Relaxed structures from a DFT study of CO on Se's site in free-standing monolayer 2H-WSe2

They can include metastable forms and reference structures, such as a clean host or a free molecule. Learned potentials proposed many of the starting structures, and made any amorphous part.

A slab (COSe71W36, charge +1, net moment 1 μB), relaxed in r2SCAN+rVV10:
109
Lattice="19.7951 0 0 -9.8975 17.143 0 0 0 19" pbc="T T F"
Se 0.001 1.904 7.409
Se 3.299 1.905 7.5
Se 6.598 1.907 7.533
Se 9.899 1.906 7.538
Se 13.195 1.909 7.529
Se 16.492 1.915 7.48
Se -1.659 4.758 7.486
Se 1.657 4.768 7.48
Se 4.957 4.763 7.521
Se 8.251 4.761 7.54
Se 11.546 4.764 7.539
Se 14.843 4.765 7.526
Se -3.303 7.618 7.53
Se -0.001 7.62 7.522
Se 3.303 7.617 7.53
Se 6.603 7.621 7.537
Se 9.901 7.618 7.54
Se 13.195 7.619 7.54
Se -4.949 10.475 7.539
Se -1.652 10.476 7.534
Se 1.65 10.478 7.53
Se 4.952 10.475 7.535
Se 8.249 10.472 7.537
Se 11.549 10.474 7.541
Se -6.601 13.332 7.533
Se -3.301 13.334 7.537
Se 0 13.333 7.535
Se 3.298 13.331 7.529
Se 6.602 13.331 7.529
Se 9.901 13.327 7.522
Se -8.251 16.192 7.502
Se -4.945 16.188 7.523
Se -1.651 16.191 7.537
Se 1.648 16.193 7.532
Se 4.949 16.191 7.521
Se 8.248 16.179 7.477
W 19.766 0.046 9.127
W -1.614 2.828 9.114
W 1.6 2.854 9.129
W 3.292 0.005 9.174
W 6.59 0.003 9.198
W 9.897 0.001 9.202
W 13.202 0.004 9.191
W 16.53 0.016 9.158
W 4.933 2.863 9.186
W 8.247 2.855 9.204
W 11.551 2.858 9.203
W 14.867 2.854 9.183
W -3.287 5.699 9.184
W 0.004 5.682 9.161
W 3.294 5.692 9.182
W 6.595 5.714 9.2
W 9.898 5.715 9.208
W 13.2 5.712 9.202
W -4.947 8.568 9.204
W -1.65 8.563 9.193
W 1.649 8.569 9.191
W 4.948 8.568 9.2
W 8.252 8.569 9.206
W 11.547 8.571 9.208
W -6.597 11.431 9.205
W -3.3 11.429 9.203
W 0 11.425 9.199
W 3.301 11.427 9.198
W 6.602 11.43 9.2
W 9.895 11.432 9.2
W -4.957 14.292 9.198
W -1.649 14.286 9.202
W 1.653 14.288 9.198
W 4.95 14.287 9.19
W 8.264 14.303 9.181
W 11.536 14.297 9.187
C 0.066 1.88 10.385
Se 3.241 1.914 10.827
Se 16.561 1.908 10.825
Se -1.621 4.7 10.822
Se 1.626 4.717 10.835
Se 0.001 7.586 10.843
Se -8.287 16.239 10.825
Se 4.98 16.208 10.839
Se 8.274 16.235 10.835
Se 6.579 1.909 10.86
Se 9.899 1.904 10.869
Se 13.217 1.905 10.857
Se 4.939 4.756 10.86
Se 8.243 4.76 10.869
Se 11.552 4.76 10.871
Se 14.862 4.753 10.856
Se -3.29 7.601 10.859
Se 3.29 7.6 10.853
Se 6.595 7.618 10.869
Se 9.899 7.618 10.876
Se 13.201 7.615 10.871
Se -4.947 10.475 10.87
Se -1.648 10.467 10.864
Se 1.649 10.47 10.863
Se 4.95 10.476 10.865
Se 8.248 10.479 10.869
Se 11.546 10.482 10.87
Se -6.611 13.348 10.862
Se -3.304 13.338 10.866
Se 0.004 13.332 10.865
Se 3.305 13.337 10.862
Se 9.897 13.346 10.859
Se 6.609 13.351 10.852
Se -4.968 16.202 10.859
Se -1.655 16.193 10.865
Se 1.658 16.194 10.863
O 0.031 1.892 11.591

A slab (COSe71W36, charge +1, net moment 1 μB), relaxed in r2SCAN+rVV10:
109
Lattice="19.7951 0 0 -9.8975 17.143 0 0 0 19" pbc="T T F"
Se -0.035 1.927 7.348
Se 16.527 1.914 7.283
Se 3.314 1.902 7.439
Se 13.199 1.915 7.449
Se -8.245 16.177 7.427
Se 4.954 16.177 7.433
Se 8.229 16.188 7.42
Se 6.604 1.908 7.493
Se 9.901 1.91 7.49
Se 14.841 4.747 7.461
Se 1.639 4.773 7.486
Se 4.948 4.77 7.5
Se 8.248 4.766 7.509
Se 11.542 4.767 7.496
Se -3.299 7.614 7.498
Se -0.001 7.618 7.51
Se 3.301 7.615 7.52
Se 6.597 7.621 7.522
Se 9.894 7.621 7.516
Se 13.194 7.611 7.511
Se -4.954 10.469 7.509
Se -1.649 10.469 7.515
Se 1.654 10.469 7.518
Se 4.949 10.471 7.517
Se 8.245 10.473 7.516
Se 11.541 10.47 7.511
Se -6.603 13.324 7.493
Se -3.297 13.322 7.498
Se 0.001 13.325 7.5
Se 3.306 13.327 7.497
Se 6.601 13.324 7.489
Se 9.887 13.329 7.485
Se -4.941 16.181 7.476
Se -1.645 16.186 7.491
Se 1.645 16.182 7.473
Se -1.638 4.709 7.553
W 0.001 0.054 9.047
W 16.488 0.084 9.041
W 3.279 0.006 9.11
W 13.219 0.004 9.11
W 1.609 2.808 9.077
W 14.928 2.8 9.059
W 4.933 2.854 9.145
W 11.568 2.855 9.146
W 16.477 5.697 9.143
W 4.965 14.308 9.143
W 8.24 14.325 9.131
W 11.528 14.305 9.136
W 9.908 0.002 9.15
W 18.103 2.714 9.167
W 8.253 2.855 9.165
W 0.008 5.711 9.179
W 3.289 5.696 9.169
W 6.595 5.708 9.178
W 9.901 5.712 9.176
W 13.209 5.686 9.16
W -1.65 8.557 9.178
W 1.646 8.56 9.184
W 4.946 8.57 9.188
W 8.248 8.571 9.186
W 11.546 8.565 9.181
W 14.848 8.56 9.173
W -3.304 11.423 9.173
W 0.003 11.428 9.176
W 3.305 11.433 9.178
W 6.598 11.436 9.176
W 9.894 11.44 9.172
W 13.189 11.428 9.171
W -4.952 14.285 9.153
W -1.649 14.285 9.162
W 1.658 14.289 9.156
W -3.3 17.141 9.15
C 0.074 1.871 10.144
O 16.449 1.863 10.072
Se 3.238 1.895 10.783
Se 6.585 1.899 10.817
Se 9.921 1.901 10.82
Se 13.283 1.9 10.77
Se 1.623 4.677 10.813
Se 4.937 4.741 10.832
Se 11.562 4.743 10.828
Se 14.879 4.664 10.797
Se -1.663 4.763 10.809
Se 8.25 4.752 10.839
Se -3.306 7.593 10.834
Se 3.294 7.596 10.847
Se 9.9 7.613 10.849
Se 13.204 7.591 10.834
Se -4.956 10.473 10.837
Se -1.652 10.472 10.839
Se 1.653 10.478 10.843
Se 4.951 10.485 10.848
Se 8.249 10.489 10.845
Se 11.542 10.482 10.841
Se -3.305 13.339 10.828
Se 0.006 13.344 10.83
Se -6.618 13.357 10.816
Se 3.319 13.362 10.824
Se 6.61 13.374 10.817
Se 9.881 13.377 10.812
Se -8.302 16.248 10.77
Se -4.977 16.203 10.8
Se -1.645 16.196 10.819
Se 1.68 16.207 10.803
Se 5.003 16.264 10.772
Se 8.23 16.319 10.751
Se -0.003 7.612 10.854
Se 6.597 7.612 10.85
Se -0.789 2.212 11.717

A slab (COSe71W36, charge +1, net moment 1 μB), relaxed in HSE06:
109
Lattice="19.7233 0 0 -9.8616 17.0809 0 0 0 19" pbc="T T F"
Se 0.021 1.91 7.589
Se 16.415 1.896 7.622
Se 8.206 16.114 7.621
Se 3.266 1.914 7.739
Se 6.573 1.897 7.707
Se 9.86 1.9 7.694
Se 13.141 1.902 7.678
Se 1.648 4.719 7.738
Se 4.926 4.741 7.705
Se 8.216 4.747 7.704
Se 11.503 4.749 7.693
Se -1.637 4.753 7.671
Se 14.792 4.752 7.684
Se -3.29 7.589 7.698
Se -0.001 7.594 7.696
Se 3.286 7.591 7.707
Se 6.575 7.588 7.703
Se 9.863 7.592 7.699
Se 13.149 7.594 7.699
Se -4.933 10.436 7.701
Se -1.649 10.435 7.699
Se 1.64 10.436 7.697
Se 4.932 10.435 7.693
Se 8.221 10.433 7.693
Se 11.508 10.437 7.699
Se -6.577 13.284 7.698
Se -3.292 13.282 7.699
Se -0.005 13.282 7.693
Se 3.281 13.278 7.683
Se 6.574 13.276 7.677
Se 9.868 13.28 7.683
Se -8.207 16.133 7.671
Se -4.928 16.129 7.696
Se -1.647 16.13 7.697
Se 1.635 16.13 7.683
Se 4.919 16.125 7.666
W 13.147 0.001 9.336
W 16.454 0.009 9.298
W 19.686 0.029 9.271
W 14.805 2.843 9.329
W 18.087 2.8 9.271
W -3.278 5.678 9.349
W -8.227 14.249 9.349
W 1.644 14.234 9.349
W 4.931 14.231 9.335
W 8.221 14.246 9.328
W 9.862 0 9.354
W 1.582 2.812 9.419
W 8.223 2.847 9.363
W 11.509 2.848 9.351
W 4.939 2.852 9.376
W -0.006 5.696 9.361
W 3.296 5.697 9.376
W 6.57 5.691 9.369
W 9.863 5.695 9.362
W 13.151 5.691 9.354
W -4.93 8.537 9.363
W -1.646 8.534 9.36
W 1.638 8.541 9.363
W 4.933 8.544 9.363
W 8.221 8.54 9.362
W 11.505 8.54 9.362
W -6.577 11.389 9.363
W -3.291 11.385 9.362
W -0.002 11.387 9.358
W 3.288 11.387 9.354
W 6.577 11.389 9.351
W 9.861 11.39 9.354
W -4.937 14.235 9.36
W -1.645 14.232 9.358
W -6.575 17.073 9.361
W -3.29 17.075 9.363
C -0.123 1.825 10.447
Se 3.314 1.872 11.018
Se 6.589 1.891 11.028
Se 9.872 1.896 11.019
Se 13.165 1.894 11
Se 16.473 1.887 10.975
Se -1.627 4.674 10.99
Se 4.934 4.746 11.045
Se 8.223 4.744 11.026
Se 11.511 4.741 11.019
Se 14.8 4.729 11.006
Se 1.636 4.782 11.018
Se -3.285 7.572 11.02
Se -0.008 7.593 11.028
Se 3.289 7.608 11.027
Se 6.577 7.595 11.026
Se 9.864 7.592 11.026
Se 13.15 7.585 11.023
Se -4.933 10.437 11.026
Se -1.646 10.436 11.022
Se 1.644 10.444 11.021
Se 4.935 10.448 11.019
Se 8.218 10.445 11.019
Se 11.501 10.442 11.023
Se -6.59 13.296 11.02
Se -3.29 13.284 11.022
Se 0.004 13.287 11.018
Se 3.293 13.292 11.009
Se 6.58 13.301 10.999
Se 9.852 13.299 11.006
Se -4.933 16.123 11.028
Se -1.639 16.129 11.021
Se 1.652 16.133 11.009
Se 4.952 16.144 10.979
Se -8.271 16.181 10.99
Se 8.227 16.168 10.975
O 0.536 2.207 11.411

A slab (COSe71W36, charge +1, net moment 1 μB), relaxed in HSE06:
109
Lattice="19.7233 0 0 -9.8616 17.0809 0 0 0 19" pbc="T T F"
Se -0.007 1.901 7.402
Se 16.432 1.917 7.449
Se 1.651 4.744 7.447
Se 8.224 16.125 7.446
Se 3.281 1.9 7.473
Se 6.573 1.899 7.493
Se 9.861 1.9 7.497
Se 13.146 1.904 7.49
Se -1.661 4.737 7.453
Se 4.935 4.747 7.484
Se 8.219 4.746 7.498
Se 11.502 4.747 7.498
Se 14.787 4.749 7.488
Se -3.294 7.591 7.491
Se -0.003 7.588 7.486
Se 3.29 7.589 7.491
Se 6.577 7.593 7.495
Se 9.862 7.592 7.499
Se 13.145 7.593 7.499
Se -4.934 10.438 7.498
Se -1.646 10.438 7.494
Se 1.643 10.438 7.49
Se 4.932 10.438 7.495
Se 8.218 10.436 7.495
Se 11.505 10.437 7.499
Se -6.577 13.285 7.493
Se -3.29 13.286 7.498
Se -0.001 13.286 7.495
Se 3.287 13.285 7.489
Se 6.579 13.283 7.49
Se 9.863 13.28 7.485
Se -8.226 16.136 7.475
Se -4.929 16.13 7.487
Se -1.646 16.134 7.497
Se 1.642 16.134 7.492
Se 4.933 16.136 7.486
W 3.28 0.005 9.137
W 13.153 0.007 9.149
W 16.476 0.013 9.123
W 19.69 0.044 9.107
W -1.626 2.83 9.08
W 1.592 2.849 9.108
W 14.805 2.847 9.145
W 4.922 2.855 9.146
W -3.282 5.683 9.146
W 0.01 5.655 9.125
W 3.277 5.674 9.143
W 1.643 8.536 9.148
W 4.934 14.236 9.147
W 11.494 14.237 9.148
W 8.23 14.254 9.143
W 6.565 0.003 9.156
W 9.862 0.002 9.158
W 8.214 2.847 9.158
W 11.507 2.849 9.159
W 6.57 5.695 9.156
W 9.861 5.695 9.162
W 13.149 5.693 9.158
W -1.648 8.533 9.151
W 4.931 8.537 9.156
W 8.218 8.541 9.161
W 11.503 8.54 9.163
W 14.792 8.538 9.16
W -6.576 11.391 9.16
W -3.289 11.386 9.159
W 0 11.384 9.155
W 3.287 11.387 9.154
W 6.577 11.389 9.156
W 9.858 11.39 9.157
W -4.938 14.241 9.156
W -1.645 14.235 9.158
W 1.647 14.236 9.154
C 0.17 1.815 10.424
Se 3.248 1.91 10.789
Se 6.56 1.901 10.816
Se 9.861 1.899 10.821
Se 13.161 1.899 10.813
Se 16.487 1.9 10.781
Se -1.621 4.696 10.778
Se 1.624 4.71 10.803
Se 4.923 4.743 10.814
Se 8.213 4.745 10.821
Se 11.507 4.744 10.823
Se 14.8 4.74 10.814
Se -3.282 7.58 10.815
Se -0.001 7.561 10.797
Se 3.28 7.577 10.808
Se 6.571 7.591 10.821
Se 9.86 7.592 10.826
Se 13.15 7.59 10.823
Se -4.932 10.438 10.822
Se -1.642 10.431 10.816
Se 1.643 10.432 10.815
Se 4.93 10.439 10.817
Se 8.216 10.441 10.821
Se 11.503 10.442 10.821
Se -6.585 13.296 10.817
Se -3.292 13.288 10.818
Se 0.002 13.284 10.817
Se 3.293 13.289 10.814
Se 6.582 13.299 10.808
Se 9.859 13.293 10.815
Se -4.948 16.142 10.815
Se -1.648 16.135 10.818
Se 1.651 16.134 10.815
Se 4.958 16.149 10.794
Se -8.25 16.162 10.787
Se 8.236 16.167 10.804
O 0.027 1.882 11.598

A slab (COSe71W36), relaxed in HSE06:
109
Lattice="19.7233 0 0 -9.8616 17.0809 0 0 0 19" pbc="T T F"
Se 0.024 1.911 7.606
Se 6.577 1.894 7.737
Se 9.86 1.898 7.729
Se 13.14 1.897 7.709
Se 16.411 1.886 7.655
Se 4.923 4.74 7.741
Se 8.215 4.746 7.737
Se 11.504 4.747 7.727
Se -1.632 4.767 7.688
Se 14.795 4.751 7.715
Se -3.287 7.591 7.732
Se 0.001 7.598 7.73
Se 3.285 7.595 7.737
Se 6.574 7.588 7.736
Se 9.863 7.592 7.734
Se 13.151 7.594 7.732
Se -4.932 10.437 7.737
Se -1.648 10.438 7.734
Se 1.64 10.437 7.733
Se 4.93 10.436 7.729
Se 8.22 10.436 7.727
Se 11.509 10.438 7.732
Se -6.574 13.285 7.732
Se -3.29 13.282 7.734
Se -0.006 13.281 7.73
Se 3.278 13.278 7.72
Se 6.57 13.277 7.709
Se 9.868 13.284 7.715
Se -8.192 16.13 7.689
Se -4.924 16.129 7.73
Se -1.646 16.128 7.733
Se 1.633 16.128 7.72
Se 4.911 16.12 7.693
Se 8.195 16.116 7.655
Se 3.267 1.914 7.769
Se 1.648 4.719 7.769
W -0.015 0.029 9.29
W -1.625 2.819 9.29
W 6.57 17.078 9.328
W 9.862 -0.001 9.389
W 1.578 2.809 9.446
W 4.943 2.842 9.405
W 8.221 2.846 9.396
W 11.51 2.845 9.384
W 14.8 2.84 9.355
W -3.272 5.676 9.376
W -0.009 5.695 9.387
W 3.29 5.706 9.405
W 6.57 5.691 9.4
W 9.864 5.693 9.394
W 13.154 5.691 9.386
W -4.929 8.536 9.396
W -1.644 8.538 9.394
W 1.641 8.542 9.397
W 4.932 8.543 9.395
W 8.219 8.542 9.394
W 11.507 8.541 9.395
W -6.577 11.391 9.396
W -3.29 11.386 9.398
W -0.003 11.386 9.395
W 3.286 11.388 9.389
W 6.575 11.392 9.384
W 9.862 11.392 9.385
W -4.933 14.234 9.394
W -1.646 14.231 9.395
W 1.642 14.233 9.385
W 4.929 14.234 9.369
W 8.216 14.243 9.355
W -8.225 14.255 9.376
W -6.578 17.072 9.387
W -3.287 17.077 9.397
W 3.286 17.079 9.369
C -0.164 1.802 10.427
Se 3.307 1.878 11.041
Se 13.169 1.894 11.032
Se 16.481 1.889 10.991
Se -1.621 4.669 11.021
Se 11.514 4.74 11.049
Se 14.805 4.725 11.032
Se 1.637 4.772 11.041
Se -3.281 7.568 11.049
Se 8.218 10.447 11.049
Se -6.592 13.301 11.049
Se 3.293 13.292 11.043
Se 6.581 13.304 11.032
Se 9.851 13.306 11.032
Se 1.653 16.133 11.043
Se 4.946 16.14 11.017
Se -8.272 16.189 11.021
Se 8.232 16.174 10.991
Se 6.589 1.89 11.062
Se 9.872 1.896 11.051
Se 4.928 4.743 11.068
Se 8.221 4.744 11.057
Se -0.007 7.588 11.056
Se 3.288 7.607 11.062
Se 6.576 7.594 11.057
Se 9.863 7.592 11.056
Se 13.152 7.584 11.054
Se -4.934 10.436 11.058
Se -1.646 10.435 11.057
Se 1.644 10.443 11.055
Se 4.935 10.448 11.051
Se 11.501 10.444 11.054
Se -3.291 13.284 11.057
Se 0.002 13.286 11.054
Se -4.937 16.127 11.056
Se -1.639 16.129 11.056
O 0.533 2.205 11.394

A slab (COSe71W36, net moment 2 μB), relaxed in HSE06:
109
Lattice="19.7233 0 0 -9.8616 17.0809 0 0 0 19" pbc="T T F"
Se 0 1.898 7.404
Se 3.291 1.9 7.487
Se 6.574 1.9 7.526
Se 9.862 1.899 7.534
Se 13.149 1.9 7.526
Se 16.433 1.9 7.487
Se -1.647 4.746 7.487
Se 1.647 4.746 7.487
Se 4.933 4.745 7.52
Se 8.219 4.745 7.535
Se 11.505 4.745 7.535
Se 14.791 4.745 7.52
Se -3.289 7.59 7.527
Se 0 7.595 7.516
Se 3.289 7.59 7.527
Se 6.575 7.592 7.535
Se 9.862 7.591 7.538
Se 13.148 7.592 7.535
Se -4.932 10.437 7.534
Se -1.644 10.439 7.531
Se 1.645 10.439 7.531
Se 4.932 10.437 7.534
Se 8.218 10.437 7.535
Se 11.505 10.437 7.535
Se -6.576 13.284 7.526
Se -3.287 13.284 7.531
Se 0 13.285 7.532
Se 3.287 13.284 7.531
Se 6.577 13.284 7.526
Se 9.862 13.283 7.52
Se -8.218 16.128 7.487
Se -4.927 16.13 7.516
Se -1.642 16.132 7.531
Se 1.643 16.132 7.531
Se 4.928 16.13 7.516
Se 8.218 16.128 7.487
W 0 0.051 9.117
W -1.599 2.821 9.117
W 1.6 2.821 9.117
W 3.273 0.008 9.157
W 6.568 0.001 9.186
W 9.862 0.001 9.193
W 13.155 0.001 9.186
W 16.45 0.008 9.158
W 4.914 2.847 9.176
W 8.214 2.846 9.194
W 11.51 2.846 9.194
W 14.81 2.847 9.176
W -3.279 5.679 9.176
W 0 5.677 9.158
W 3.279 5.679 9.176
W 6.57 5.691 9.192
W 9.862 5.693 9.198
W 13.154 5.691 9.192
W -4.928 8.537 9.194
W -1.642 8.534 9.186
W 1.642 8.534 9.186
W 4.928 8.537 9.194
W 8.218 8.54 9.198
W 11.506 8.54 9.198
W -6.576 11.391 9.194
W -3.288 11.387 9.193
W 0 11.385 9.192
W 3.288 11.387 9.193
W 6.576 11.391 9.194
W 9.862 11.393 9.192
W -8.226 14.248 9.176
W -4.935 14.239 9.186
W -1.645 14.235 9.192
W 1.645 14.235 9.192
W 4.936 14.239 9.186
W 8.227 14.248 9.176
C 0.001 1.897 10.389
Se 3.229 1.901 10.814
Se 6.554 1.899 10.845
Se 13.169 1.899 10.846
Se 16.495 1.901 10.814
Se -1.617 4.692 10.814
Se 1.618 4.692 10.814
Se 4.916 4.736 10.845
Se 14.808 4.736 10.845
Se -3.278 7.573 10.846
Se 0 7.566 10.837
Se 3.278 7.573 10.846
Se -6.585 13.302 10.846
Se 6.586 13.302 10.846
Se 9.862 13.302 10.845
Se -4.953 16.145 10.837
Se 4.953 16.144 10.837
Se -8.25 16.181 10.814
Se 8.25 16.181 10.814
Se 9.862 1.898 10.855
Se 8.213 4.742 10.856
Se 11.511 4.742 10.856
Se 6.57 7.588 10.856
Se 9.862 7.591 10.86
Se 13.154 7.588 10.856
Se -4.931 10.438 10.855
Se -1.643 10.431 10.851
Se 1.643 10.431 10.851
Se 4.931 10.438 10.855
Se 8.219 10.444 10.856
Se 11.505 10.444 10.856
Se -3.293 13.289 10.851
Se 0 13.285 10.853
Se 3.293 13.289 10.851
Se -1.65 16.135 10.851
Se 1.65 16.135 10.851
O 0 1.898 11.596

A slab (COSe71W36), relaxed in HSE06:
109
Lattice="19.7233 0 0 -9.8616 17.0809 0 0 0 19" pbc="T T F"
Se 0 1.898 7.385
Se -1.656 4.746 7.449
Se 1.656 4.746 7.449
Se 3.259 1.915 7.512
Se 6.57 1.9 7.521
Se 9.862 1.901 7.534
Se 13.154 1.9 7.521
Se 16.464 1.915 7.513
Se 4.931 4.742 7.515
Se 8.217 4.741 7.531
Se 11.506 4.741 7.531
Se 14.793 4.742 7.515
Se -3.292 7.587 7.509
Se 0 7.604 7.49
Se 3.292 7.587 7.509
Se 6.575 7.587 7.52
Se 9.862 7.585 7.525
Se 13.148 7.587 7.52
Se -4.93 10.436 7.515
Se -1.645 10.446 7.508
Se 1.646 10.446 7.508
Se 4.93 10.436 7.515
Se 8.216 10.431 7.514
Se 11.507 10.431 7.514
Se -6.57 13.282 7.508
Se -3.286 13.29 7.516
Se 0 13.293 7.519
Se 3.286 13.29 7.516
Se 6.57 13.282 7.508
Se 9.862 13.275 7.491
Se -8.192 16.122 7.462
Se -4.926 16.139 7.509
Se -1.644 16.139 7.528
Se 1.644 16.139 7.528
Se 4.926 16.139 7.509
Se 8.192 16.122 7.462
W 0 0.023 9.093
W -1.524 2.899 9.108
W 1.525 2.899 9.108
W 0 5.67 9.122
W 6.565 0.006 9.184
W 9.862 0.003 9.191
W 13.159 0.006 9.184
W 4.917 2.85 9.171
W 8.209 2.844 9.192
W 11.514 2.844 9.192
W 14.806 2.85 9.171
W -3.265 5.676 9.164
W 3.266 5.676 9.164
W 6.566 5.693 9.184
W 9.862 5.691 9.191
W 13.158 5.692 9.184
W -4.929 8.536 9.176
W -1.644 8.54 9.161
W 1.644 8.54 9.161
W 4.929 8.536 9.177
W 8.217 8.538 9.182
W 11.506 8.538 9.182
W -6.574 11.387 9.173
W -3.288 11.389 9.175
W 0 11.388 9.173
W 3.288 11.389 9.175
W 6.575 11.387 9.173
W 9.862 11.388 9.168
W -4.934 14.242 9.173
W -1.646 14.237 9.183
W 1.646 14.237 9.183
W 4.934 14.242 9.173
W 8.23 14.24 9.151
W 11.493 14.24 9.151
W -6.597 17.072 9.152
W 6.597 17.072 9.152
C 0.001 1.646 10.426
Se 3.194 1.921 10.778
Se 6.549 1.9 10.848
Se 13.175 1.9 10.848
Se 16.529 1.921 10.778
Se -1.591 4.716 10.82
Se 1.591 4.716 10.82
Se 4.909 4.738 10.836
Se 8.21 4.745 10.849
Se 11.513 4.745 10.849
Se 14.814 4.738 10.836
Se -3.273 7.578 10.826
Se 0 7.567 10.803
Se 3.274 7.578 10.826
Se 6.568 7.591 10.844
Se 9.862 7.593 10.847
Se 13.155 7.591 10.844
Se -4.93 10.438 10.836
Se -1.642 10.432 10.83
Se 1.642 10.432 10.83
Se 4.931 10.438 10.836
Se 8.219 10.443 10.836
Se 11.504 10.443 10.836
Se -6.589 13.298 10.824
Se -3.295 13.288 10.838
Se 0 13.283 10.84
Se 3.295 13.288 10.838
Se 6.589 13.298 10.824
Se 9.862 13.293 10.821
Se -4.957 16.143 10.832
Se -1.652 16.134 10.846
Se 1.652 16.134 10.846
Se 4.957 16.143 10.832
Se -8.256 16.157 10.801
Se 8.256 16.157 10.801
Se 9.862 1.9 10.853
O -0.001 1.788 11.615

A slab (COSe71W36), relaxed in HSE06:
109
Lattice="19.7233 0 0 -9.8616 17.0809 0 0 0 19" pbc="T T F"
Se -0.005 1.895 7.396
Se 3.3 1.887 7.474
Se 6.576 1.897 7.517
Se 9.862 1.898 7.524
Se 13.148 1.901 7.517
Se 16.427 1.902 7.464
Se -1.645 4.729 7.5
Se 4.936 4.747 7.505
Se 8.222 4.745 7.524
Se 11.506 4.746 7.526
Se 14.793 4.745 7.516
Se 1.64 4.761 7.474
Se -3.288 7.588 7.523
Se -0.005 7.594 7.513
Se 3.287 7.593 7.517
Se 6.577 7.594 7.524
Se 9.864 7.593 7.53
Se 13.15 7.592 7.532
Se -4.933 10.437 7.534
Se -1.648 10.436 7.529
Se 1.641 10.437 7.523
Se 4.931 10.438 7.524
Se 8.22 10.438 7.526
Se 11.506 10.439 7.532
Se -6.577 13.285 7.523
Se -3.291 13.282 7.529
Se -0.005 13.282 7.526
Se 3.283 13.28 7.518
Se 6.577 13.282 7.517
Se 9.862 13.285 7.516
Se -8.232 16.138 7.5
Se -4.931 16.126 7.512
Se -1.646 16.13 7.523
Se 1.638 16.13 7.518
Se 4.922 16.127 7.503
Se 8.217 16.121 7.464
W 16.454 0.009 9.138
W 19.665 0.058 9.109
W 1.608 2.826 9.108
W 18.102 2.768 9.11
W 3.283 0.018 9.155
W 6.567 -0.001 9.179
W 9.86 -0.001 9.183
W 13.15 0 9.172
W 8.215 2.846 9.183
W 11.508 2.846 9.184
W 14.812 2.84 9.169
W 4.915 2.851 9.163
W 0.014 5.68 9.155
W 3.283 5.678 9.163
W 6.571 5.692 9.179
W 9.863 5.693 9.189
W 13.153 5.688 9.187
W 16.441 5.68 9.172
W -4.927 8.535 9.193
W -1.644 8.531 9.185
W 1.639 8.534 9.179
W 4.929 8.538 9.183
W 8.218 8.541 9.189
W 11.506 8.54 9.194
W -6.577 11.393 9.192
W -3.29 11.386 9.192
W -0.001 11.384 9.187
W 3.286 11.385 9.183
W 6.576 11.39 9.184
W 9.859 11.393 9.187
W -4.939 14.238 9.185
W -1.647 14.234 9.187
W 1.643 14.233 9.182
W 4.932 14.234 9.172
W 11.497 14.245 9.172
W 8.222 14.254 9.169
C 0.163 1.992 10.414
Se 3.239 1.91 10.809
Se 6.554 1.901 10.834
Se 9.861 1.897 10.844
Se 13.166 1.895 10.834
Se 16.488 1.881 10.816
Se -1.618 4.672 10.792
Se 1.631 4.696 10.81
Se 4.92 4.738 10.832
Se 8.212 4.742 10.845
Se 11.509 4.74 10.849
Se 14.808 4.731 10.839
Se -3.278 7.57 10.847
Se 0.001 7.565 10.835
Se 3.28 7.572 10.834
Se 6.57 7.587 10.845
Se -1.643 10.43 10.849
Se 1.644 10.43 10.845
Se 4.93 10.437 10.845
Se 8.216 10.443 10.849
Se -6.588 13.303 10.847
Se -3.294 13.289 10.849
Se 0 13.285 10.847
Se 3.292 13.288 10.84
Se 6.581 13.301 10.834
Se 9.858 13.305 10.839
Se -4.953 16.146 10.835
Se -1.651 16.136 10.845
Se 1.649 16.134 10.84
Se 4.951 16.143 10.817
Se -8.268 16.19 10.791
Se 8.229 16.184 10.816
Se 9.86 7.59 10.853
Se 13.152 7.585 10.852
Se -4.933 10.437 10.854
Se 11.502 10.444 10.852
O 0.025 1.913 11.604
